Relaxed structures from a DFT study of these cases:
- S in place of one Al atom in the top plane of the Al/Co-terminated CoAl(110) surface
- S in place of one Al atom 2.1 Å below the Al/Co-terminated CoAl(110) surface
- S in place of one Al atom 4.1 Å below the Al/Co-terminated CoAl(110) surface

They can include metastable forms, forms that only their symmetry keeps from distorting, and reference structures, such as a clean host or a free molecule. Many lattices were held, and may come from another functional. Learned potentials proposed many of the starting structures, and made any amorphous part.

A slab (35 Al, 36 Co and 1 S atoms), relaxed in rev-vdW-DF2 with the first 24 atoms held:
72
Lattice="8.509 0 0 -2.8363 8.0223 0 0 0 23.5" pbc="T T F"
Al 0 0 5.5
Co 6.145 0.669 5.5
Al 3.782 1.337 5.5
Co 1.418 2.006 5.5
Al -0.945 2.674 5.5
Co 5.2 3.343 5.5
Al 2.836 4.011 5.5
Co 0.473 4.68 5.5
Al -1.891 5.348 5.5
Co 4.255 6.017 5.5
Al 1.891 6.685 5.5
Co -0.473 7.354 5.5
Co 4.255 0 7.506
Al 1.891 0.669 7.506
Co -0.473 1.337 7.506
Al 5.673 2.006 7.506
Co 3.309 2.674 7.506
Al 0.945 3.343 7.506
Co -1.418 4.011 7.506
Al 4.727 4.68 7.506
Co 2.364 5.348 7.506
Al 0 6.017 7.506
Co -2.364 6.685 7.506
Al 3.782 7.354 7.506
Co 6.147 0.667 9.515
Al 3.782 1.337 9.501
Co 1.418 2.006 9.513
Al -0.946 2.674 9.502
Co 5.198 3.344 9.515
Al 2.835 4.016 9.503
Co 0.47 4.682 9.514
Al 6.616 5.352 9.504
Co 4.255 6.017 9.52
Al 1.894 6.682 9.504
Co -0.47 7.352 9.514
Al -2.835 8.018 9.503
Al 1.881 0.66 11.516
Co -0.47 1.331 11.503
Al 5.673 2.006 11.519
Co 3.307 2.68 11.503
Al 0.955 3.352 11.516
Co -1.422 4.019 11.501
Al 4.73 4.67 11.534
Co 2.368 5.352 11.522
Al 0 6.017 11.531
Co 6.141 6.682 11.522
Al 3.779 7.364 11.534
Co 1.422 8.015 11.501
Al 3.727 1.313 13.445
Al -0.891 2.699 13.445
Al 8.494 0.007 13.547
Co 1.418 2.006 13.516
Al 2.851 4.005 13.547
Co 0.483 4.687 13.523
Al 6.618 5.332 13.549
Co 4.255 6.017 13.497
Al 1.891 6.701 13.549
Co -0.483 7.347 13.523
Co 6.123 0.722 13.563
Co 5.223 3.289 13.562
Co 4.301 0.134 15.43
Co 7.911 1.412 15.422
Co 3.435 2.6 15.422
Co 7.045 3.878 15.43
S 5.673 2.007 15.528
Co 2.36 5.351 15.458
Co -2.359 6.683 15.458
Al 1.852 0.682 15.644
Al 0.985 3.33 15.644
Al 4.708 4.735 15.643
Al 3.801 7.299 15.643
Al 0 6.017 15.65

A slab (35 Al, 36 Co and 1 S atoms), relaxed in rev-vdW-DF2 with the first 24 atoms held:
72
Lattice="8.509 0 0 -2.8363 8.0223 0 0 0 23.5" pbc="T T F"
Al 0 0 5.5
Co 6.145 0.669 5.5
Al 3.782 1.337 5.5
Co 1.418 2.006 5.5
Al -0.945 2.674 5.5
Co 5.2 3.343 5.5
Al 2.836 4.011 5.5
Co 0.473 4.68 5.5
Al -1.891 5.348 5.5
Co 4.255 6.017 5.5
Al 1.891 6.685 5.5
Co -0.473 7.354 5.5
Co 4.255 0 7.506
Al 1.891 0.669 7.506
Co -0.473 1.337 7.506
Al 5.673 2.006 7.506
Co 3.309 2.674 7.506
Al 0.945 3.343 7.506
Co -1.418 4.011 7.506
Al 4.727 4.68 7.506
Co 2.364 5.348 7.506
Al 0 6.017 7.506
Co -2.364 6.685 7.506
Al 3.782 7.354 7.506
Al 0 0 9.509
Co 6.139 0.664 9.521
Al 3.778 1.348 9.515
Co 1.421 2.002 9.509
Al 7.555 2.667 9.498
Co 5.199 3.34 9.509
Al 2.836 4.011 9.508
Co 0.473 4.683 9.509
Al -1.883 5.355 9.498
Co 4.252 6.021 9.509
Al 1.894 6.675 9.515
Co -0.466 7.358 9.521
Co 4.254 0 11.499
Al 1.892 0.681 11.53
Co 8.027 1.33 11.52
Al 5.663 2.012 11.528
Al 0.891 3.319 11.459
Co -1.418 4.011 11.512
Al 4.782 4.703 11.459
Al 0.01 6.01 11.528
Co -2.355 6.692 11.52
Al 3.781 7.341 11.53
Co 3.286 2.738 11.585
Co 2.386 5.285 11.585
Al 0 0 13.535
Co 6.154 0.672 13.504
Al 3.804 1.271 13.521
Co 1.465 2.098 13.485
Al 7.554 2.685 13.536
Co 5.102 3.384 13.483
Co 0.572 4.638 13.483
Al -1.882 5.337 13.536
Co 4.207 5.923 13.485
Al 1.869 6.751 13.521
Co -0.482 7.35 13.504
S 2.835 4.011 13.554
Co 3.273 2.774 15.297
Co 2.4 5.249 15.298
Co 8.017 1.334 15.437
Co -1.418 4.011 15.44
Co -2.344 6.688 15.437
Co 4.254 0 15.455
Al 1.889 0.706 15.63
Al 5.645 2.032 15.633
Al 0.027 5.99 15.633
Al 3.783 7.317 15.63
Al 0.878 3.315 15.809
Al 4.795 4.707 15.809

A slab (35 Al, 36 Co and 1 S atoms), relaxed in rev-vdW-DF2 with the first 24 atoms held:
72
Lattice="8.509 0 0 -2.8363 8.0223 0 0 0 23.5" pbc="T T F"
Al 0 0 5.5
Co 6.145 0.669 5.5
Al 3.782 1.337 5.5
Co 1.418 2.006 5.5
Al -0.945 2.674 5.5
Co 5.2 3.343 5.5
Al 2.836 4.011 5.5
Co 0.473 4.68 5.5
Al -1.891 5.348 5.5
Co 4.255 6.017 5.5
Al 1.891 6.685 5.5
Co -0.473 7.354 5.5
Co 4.255 0 7.506
Al 1.891 0.669 7.506
Co -0.473 1.337 7.506
Al 5.673 2.006 7.506
Co 3.309 2.674 7.506
Al 0.945 3.343 7.506
Co -1.418 4.011 7.506
Al 4.727 4.68 7.506
Co 2.364 5.348 7.506
Al 0 6.017 7.506
Co -2.364 6.685 7.506
Al 3.782 7.354 7.506
Al 6.565 5.327 9.448
Al 1.945 6.707 9.448
Co 6.153 0.676 9.521
Al 3.779 1.326 9.507
Co 1.418 2.006 9.498
Al -0.943 2.686 9.507
Co 5.193 3.335 9.521
Al 2.828 4.015 9.506
Co 4.255 6.017 9.519
Al -2.827 8.018 9.507
Co 0.451 4.746 9.604
Co -0.45 7.288 9.604
Al 1.867 0.736 11.513
Co 8.023 1.334 11.504
Al 5.673 2.006 11.521
Co 3.323 2.677 11.504
Al 0.971 3.276 11.513
Co -1.363 4.1 11.5
Al 4.719 4.687 11.523
Co 2.272 5.384 11.5
S 0.001 6.018 11.521
Co -2.27 6.65 11.501
Al 3.791 7.347 11.524
Co 1.363 7.934 11.5
Co 0.445 4.765 13.361
Co -0.444 7.27 13.361
Co 6.158 0.681 13.49
Al 3.778 1.319 13.52
Co 1.419 2.006 13.506
Al -0.941 2.694 13.52
Co 5.189 3.331 13.49
Al 2.824 4.019 13.521
Co 4.255 6.017 13.496
Al -2.823 8.015 13.521
Al 6.554 5.32 13.589
Al 1.957 6.714 13.589
Co 4.249 0.011 15.448
Co -0.465 1.341 15.426
Co 3.304 2.672 15.426
Co -1.41 4.002 15.448
Co 2.366 5.338 15.444
Co -2.363 6.697 15.444
Al 1.896 0.659 15.636
Al 5.674 2.007 15.649
Al 0.944 3.355 15.636
Al 0.002 6.018 15.632
Al 4.724 4.676 15.667
Al 3.788 7.359 15.666
